Relaxed surfaces of Y5As4In (Cmcm)

Miller indices refer to the conventional cell with roughly a = 4.1 Å, b = 59.1 Å, c = 4.2 Å. A slab's termination, or an adsorbate's site, needn't be the most stable one. Unless it was free, the lattice is the bulk crystal's, which may come from another functional.

A (010) slab (8 As, 2 In and 10 Y atoms), relaxed in RPBE:
20
Lattice="4.1813 0 0 0 4.2312 0 0 0 42.0231" pbc="T T F"
As 2.091 3.173 7.586
Y 0 1.058 7.777
As 0 1.058 10.603
Y 2.091 3.173 10.562
Y 0 1.058 13.488
As 2.091 3.173 13.516
As 0 1.058 16.437
Y 2.091 3.173 16.379
Y 0 1.058 19.245
In 2.091 3.173 20.012
In 2.091 1.058 22.011
Y 0 3.173 22.778
Y 2.091 1.058 25.644
As 0 3.173 25.586
As 2.091 1.058 28.507
Y 0 3.173 28.535
As 0 3.173 31.42
Y 2.091 1.058 31.462
Y 0 3.173 34.246
As 2.091 1.058 34.437

A (010) slab with H added as an adsorbate (16 As, 1 H, 4 In and 20 Y atoms), relaxed in RPBE with the first 32 atoms held:
41
Lattice="4.1813 4.2312 0 -4.1813 4.2312 0 0 0 42.0231" pbc="T T F"
As -2.091 3.173 6.336
As 2.091 3.173 6.336
Y 0 1.058 6.527
Y 0 5.289 6.527
Y -2.091 3.173 9.312
Y 2.091 3.173 9.312
As 0 1.058 9.353
As 0 5.289 9.353
Y 0 1.058 12.238
Y 0 5.289 12.238
As -2.091 3.173 12.266
As 2.091 3.173 12.266
Y -2.091 3.173 15.129
Y 2.091 3.173 15.129
As 0 1.058 15.187
As 0 5.289 15.187
Y 0 1.058 17.995
Y 0 5.289 17.995
In -2.091 3.173 18.762
In 2.091 3.173 18.762
In -2.091 5.289 20.761
In 2.091 5.289 20.761
Y 0 3.173 21.528
Y 0 7.405 21.528
As 0 3.173 24.336
As 0 7.405 24.336
Y -2.091 5.289 24.394
Y 2.091 5.289 24.394
Y 0 3.173 27.285
As -2.091 5.289 27.257
As 2.091 5.289 27.257
Y 0 7.405 27.285
Y 2.097 5.289 30.126
As -0.01 3.175 30.191
Y -2.105 5.289 30.189
As -0.01 7.403 30.191
Y -0.089 3.113 32.97
Y -0.089 7.464 32.97
As -2.149 5.289 33.235
As 1.873 5.289 33.178
H -0.974 1.058 34.095

A (010) slab with H added as an adsorbate (16 As, 1 H, 4 In and 20 Y atoms), relaxed in RPBE with the first 32 atoms held:
41
Lattice="4.1813 4.2312 0 -4.1813 4.2312 0 0 0 42.0231" pbc="T T F"
As -2.091 3.173 6.336
As 2.091 3.173 6.336
Y 0 1.058 6.527
Y 0 5.289 6.527
Y -2.091 3.173 9.312
Y 2.091 3.173 9.312
As 0 1.058 9.353
As 0 5.289 9.353
Y 0 1.058 12.238
Y 0 5.289 12.238
As -2.091 3.173 12.266
As 2.091 3.173 12.266
Y -2.091 3.173 15.129
Y 2.091 3.173 15.129
As 0 1.058 15.187
As 0 5.289 15.187
Y 0 1.058 17.995
Y 0 5.289 17.995
In -2.091 3.173 18.762
In 2.091 3.173 18.762
In -2.091 5.289 20.761
In 2.091 5.289 20.761
Y 0 3.173 21.528
Y 0 7.405 21.528
As 0 3.173 24.336
As 0 7.405 24.336
Y -2.091 5.289 24.394
Y 2.091 5.289 24.394
Y 0 3.173 27.285
As -2.091 5.289 27.257
As 2.091 5.289 27.257
Y 0 7.405 27.285
Y -2.091 5.289 30.075
As 0 3.173 30.203
Y 2.091 5.289 30.19
As 0 7.405 30.203
Y 0 3.173 32.973
Y 0 7.405 32.973
As 2.091 5.289 33.248
As -2.091 5.289 33.364
H -2.091 5.289 34.903

A (111) slab with H added as an adsorbate (24 As, 1 H, 6 In and 30 Y atoms), relaxed in RPBE with the first 34 atoms held:
61
Lattice="5.9486 0 0 1.4695 29.6705 0 0 0 22.6258" pbc="T T F"
Y 3.246 1.988 6.348
In 0.191 1.151 6.447
As 3.612 4.733 6.538
As 0.686 7.607 6.74
Y 0.633 4.786 6.804
Y 3.66 7.657 6.926
As 3.692 10.53 6.86
As 0.738 13.443 6.998
Y 0.717 10.542 7.054
As 3.73 16.362 7.122
Y 3.714 13.442 7.181
Y 6.706 16.346 7.309
As 6.718 19.284 7.254
Y 3.745 19.248 7.439
As 3.749 22.206 7.38
In 3.649 28.743 7.384
As 6.717 25.125 7.515
Y 6.725 22.15 7.577
Y 3.74 25.008 7.702
Y 6.628 27.926 7.719
In 3.808 0.964 9.207
Y 0.849 1.682 9.621
As 0.706 4.529 9.609
Y 3.693 4.53 9.575
As 3.686 7.431 9.734
Y 0.711 7.485 9.739
As 0.726 10.383 9.87
Y 3.701 10.383 9.869
Y 0.744 13.306 10
As 3.718 13.298 9.999
Y 3.735 16.215 10.126
As 6.71 16.224 10.127
As 3.753 19.138 10.256
Y 6.727 19.138 10.257
Y 3.755 22.041 10.396
As 6.73 22.098 10.394
As 3.762 25.007 10.528
Y 3.772 27.858 10.53
Y 6.736 25.005 10.559
In 6.754 28.579 10.801
Y 0.717 4.486 12.422
Y 3.758 1.448 12.483
Y 3.694 7.337 12.549
As 3.691 4.317 12.597
In 0.786 0.743 12.687
As 0.722 7.292 12.75
Y 0.73 10.262 12.688
Y 3.719 13.168 12.817
As 3.706 10.217 12.87
Y 6.709 16.081 12.946
As 0.745 13.153 13.005
As 3.734 16.078 13.128
Y 3.748 18.988 13.075
Y 6.732 21.886 13.206
As 6.721 19 13.266
Y 3.772 24.763 13.349
As 3.757 21.929 13.393
As 6.739 24.818 13.585
Y 6.735 27.619 13.736
In 3.781 28.236 13.887
H 5.421 29.411 14.158

A (111) slab with H added as an adsorbate (24 As, 1 H, 6 In and 30 Y atoms), relaxed in RPBE with the first 34 atoms held:
61
Lattice="5.9486 0 0 1.4695 29.6705 0 0 0 22.6258" pbc="T T F"
Y 3.246 1.988 6.348
In 0.191 1.151 6.447
As 3.612 4.733 6.538
As 0.686 7.607 6.74
Y 0.633 4.786 6.804
Y 3.66 7.657 6.926
As 3.692 10.53 6.86
As 0.738 13.443 6.998
Y 0.717 10.542 7.054
As 3.73 16.362 7.122
Y 3.714 13.442 7.181
Y 6.706 16.346 7.309
As 6.718 19.284 7.254
Y 3.745 19.248 7.439
As 3.749 22.206 7.38
In 3.649 28.743 7.384
As 6.717 25.125 7.515
Y 6.725 22.15 7.577
Y 3.74 25.008 7.702
Y 6.628 27.926 7.719
In 3.808 0.964 9.207
Y 0.849 1.682 9.621
As 0.706 4.529 9.609
Y 3.693 4.53 9.575
As 3.686 7.431 9.734
Y 0.711 7.485 9.739
As 0.726 10.383 9.87
Y 3.701 10.383 9.869
Y 0.744 13.306 10
As 3.718 13.298 9.999
Y 3.735 16.215 10.126
As 6.71 16.224 10.127
As 3.753 19.138 10.256
Y 6.727 19.138 10.257
Y 3.752 22.039 10.387
As 6.726 22.096 10.391
As 3.752 25.011 10.521
Y 6.719 25.004 10.554
Y 3.696 27.872 10.658
In 6.671 28.593 10.857
Y 3.74 1.527 12.44
Y 0.715 4.492 12.423
Y 3.693 7.352 12.549
As 3.688 4.358 12.599
In 0.779 0.789 12.675
As 0.721 7.3 12.747
Y 0.729 10.264 12.688
Y 3.719 13.168 12.818
As 3.705 10.225 12.871
Y 6.708 16.077 12.945
As 0.745 13.154 13.005
As 3.733 16.075 13.127
Y 3.746 18.978 13.074
Y 6.731 21.87 13.199
As 6.719 18.991 13.266
Y 3.761 24.732 13.33
As 3.753 21.913 13.381
As 6.731 24.789 13.571
Y 6.913 27.578 13.814
In 3.974 28.382 14.023
H 2.51 28.065 15.242

A (111) slab (24 As, 6 In and 30 Y atoms), relaxed in RPBE with the first 34 atoms held:
60
Lattice="5.9486 0 0 1.4695 29.6705 0 0 0 22.6258" pbc="T T F"
Y 3.246 1.988 6.348
In 0.191 1.151 6.447
As 3.612 4.733 6.538
As 0.686 7.607 6.74
Y 0.633 4.786 6.804
Y 3.66 7.657 6.926
As 3.692 10.53 6.86
As 0.738 13.443 6.998
Y 0.717 10.542 7.054
As 3.73 16.362 7.122
Y 3.714 13.442 7.181
Y 6.706 16.346 7.309
As 6.718 19.284 7.254
Y 3.745 19.248 7.439
As 3.749 22.206 7.38
In 3.649 28.743 7.384
As 6.717 25.125 7.515
Y 6.725 22.15 7.577
Y 3.74 25.008 7.702
Y 6.628 27.926 7.719
In 3.808 0.964 9.207
Y 0.849 1.682 9.621
As 0.706 4.529 9.609
Y 3.693 4.53 9.575
As 3.686 7.431 9.734
Y 0.711 7.485 9.739
As 0.726 10.383 9.87
Y 3.701 10.383 9.869
Y 0.744 13.306 10
As 3.718 13.298 9.999
Y 3.735 16.215 10.126
As 6.71 16.224 10.127
As 3.753 19.138 10.256
Y 6.727 19.138 10.257
Y 3.767 22.033 10.389
As 6.741 22.091 10.393
As 3.769 24.99 10.517
Y 3.642 27.837 10.507
Y 6.733 24.992 10.556
In 6.633 28.557 10.9
Y 3.792 1.587 12.415
Y 0.738 4.509 12.423
Y 3.703 7.369 12.549
As 3.711 4.393 12.611
In 0.819 0.787 12.738
As 0.731 7.313 12.748
Y 0.734 10.272 12.688
Y 3.722 13.174 12.817
As 3.711 10.236 12.874
Y 6.714 16.079 12.945
As 0.749 13.159 13.005
As 3.74 16.078 13.129
Y 3.762 18.98 13.073
Y 6.767 21.865 13.203
As 6.735 18.99 13.268
Y 3.842 24.738 13.326
As 3.791 21.913 13.39
As 6.809 24.787 13.587
In 4.268 28.368 13.693
Y 7.159 27.539 13.759
